Relaxed structures from a DFT study of CO2 adsorbed on β-Si3N4(0001) with 6.0 F and 6.0 NH per nm²

They can include metastable forms and reference structures, such as a clean host or a free molecule. Learned potentials proposed many of the starting structures, and made any amorphous part.

A slab (CF9H27N60O2Si45), relaxed in r2SCAN+rVV10 with the first 60 atoms held:
144
Lattice="13.1581 0 0 -6.5791 11.3953 0 0 0 25" pbc="T T F"
H 10.907 0.976 5
H 6.859 1.361 5
H 1.971 1.461 5
H 4.328 4.775 5
H 0.28 5.159 5
H 8.55 5.26 5
H -2.251 8.573 5
H 6.859 8.957 5
H 1.971 9.058 5
H 4.546 1.866 5.36
H -0.657 2.727 5.36
H 9.268 3.005 5.359
H -2.033 5.664 5.36
H 5.922 6.525 5.36
H 2.689 6.803 5.359
H 4.546 9.463 5.36
H -0.657 10.323 5.36
H -3.89 10.602 5.359
N 8.772 0 6.197
Si 10.487 0.212 6.197
Si 7.731 1.379 6.197
Si 1.52 2.207 6.197
N -0.203 2.392 6.197
N 4.609 2.426 6.197
N 8.752 2.779 6.197
N 2.193 3.798 6.197
Si 3.908 4.011 6.197
Si 1.152 5.177 6.197
Si 8.099 6.006 6.197
N -1.97 6.225 6.197
N 6.376 6.191 6.197
N 2.173 6.577 6.197
N -4.386 7.597 6.197
Si -2.672 7.809 6.197
Si 7.731 8.975 6.197
Si 1.52 9.804 6.197
N -0.203 9.989 6.197
N 4.609 10.023 6.197
N -4.406 10.375 6.197
N 4.386 0 7.649
N 10.985 1.02 7.649
N 1.97 1.372 7.649
N 6.782 1.406 7.649
Si 5.059 1.591 7.649
Si -1.152 2.42 7.649
Si 9.251 3.586 7.649
N -2.193 3.799 7.649
N 4.406 4.818 7.649
N 0.203 5.205 7.649
N 8.549 5.171 7.649
Si -1.52 5.389 7.649
Si 5.427 6.218 7.649
Si 2.672 7.384 7.649
N 4.386 7.597 7.649
N -2.173 8.617 7.649
N 1.97 8.969 7.649
N 6.782 9.003 7.649
Si 5.059 9.188 7.649
Si -1.152 10.017 7.649
Si -3.908 11.183 7.649
N 8.772 0 9.103
Si 10.488 0.202 9.092
Si 7.739 1.385 9.092
Si 1.509 2.211 9.092
N -0.219 2.387 9.104
N 4.621 2.416 9.105
N 8.755 2.794 9.104
N 2.193 3.798 9.105
Si 3.909 4 9.091
Si 1.159 5.184 9.093
Si 8.089 6.01 9.092
N -1.957 6.215 9.104
N 6.361 6.186 9.104
N 2.176 6.592 9.104
N -4.386 7.597 9.104
Si -2.669 7.799 9.092
Si 7.739 8.982 9.092
Si 1.51 9.807 9.092
N -0.218 9.983 9.104
N 4.621 10.013 9.104
N -4.404 10.391 9.104
N 10.949 1.029 10.536
N 1.994 1.398 10.537
N 6.793 1.37 10.536
N 4.368 4.831 10.534
N 0.214 5.168 10.537
N 8.573 5.197 10.536
N -2.209 8.626 10.536
N 1.995 8.995 10.536
N 6.793 8.97 10.537
Si 5.077 1.589 10.572
Si -1.165 2.408 10.569
Si 9.242 3.602 10.571
Si -1.502 5.388 10.571
Si 5.417 6.207 10.57
Si 2.664 7.4 10.571
Si 5.076 9.187 10.571
Si -1.162 10.003 10.571
Si -3.913 11.198 10.571
N 4.386 0 10.672
N -2.195 3.8 10.671
N 4.386 7.598 10.674
N -0.144 2.357 11.943
N 4.617 2.503 11.944
N 8.686 2.744 11.945
N 6.437 6.15 11.945
N -1.966 6.299 11.945
N 2.108 6.541 11.946
N -0.141 9.95 11.946
N 4.613 10.099 11.945
N -4.47 10.341 11.946
Si 10.464 0.232 11.981
Si 7.726 1.35 11.982
Si 1.541 2.218 11.978
Si 3.888 4.028 11.975
Si 1.147 5.147 11.983
Si 8.125 6.016 11.981
Si -2.694 7.827 11.981
Si 7.727 8.948 11.981
Si 1.546 9.815 11.981
N 8.772 0 12.133
N 2.195 3.795 12.137
N -4.386 7.597 12.133
H 4.682 2.006 12.825
H -0.608 2.598 12.81
H 9.122 3.032 12.813
H -1.934 5.778 12.813
H 5.973 6.399 12.81
H 2.539 6.832 12.814
H 4.639 9.576 12.812
H -0.605 10.197 12.811
H -4.016 10.614 12.809
F 10.925 1.074 13.254
F 6.767 1.327 13.253
F 2.022 1.399 13.261
F 4.337 4.872 13.255
F 0.186 5.123 13.254
F 8.624 5.197 13.254
F -2.236 8.67 13.254
F 6.767 8.923 13.254
F 2.048 8.995 13.253
O 4.092 2.445 15.1
C 3.121 3.037 15.337
O 2.155 3.629 15.582
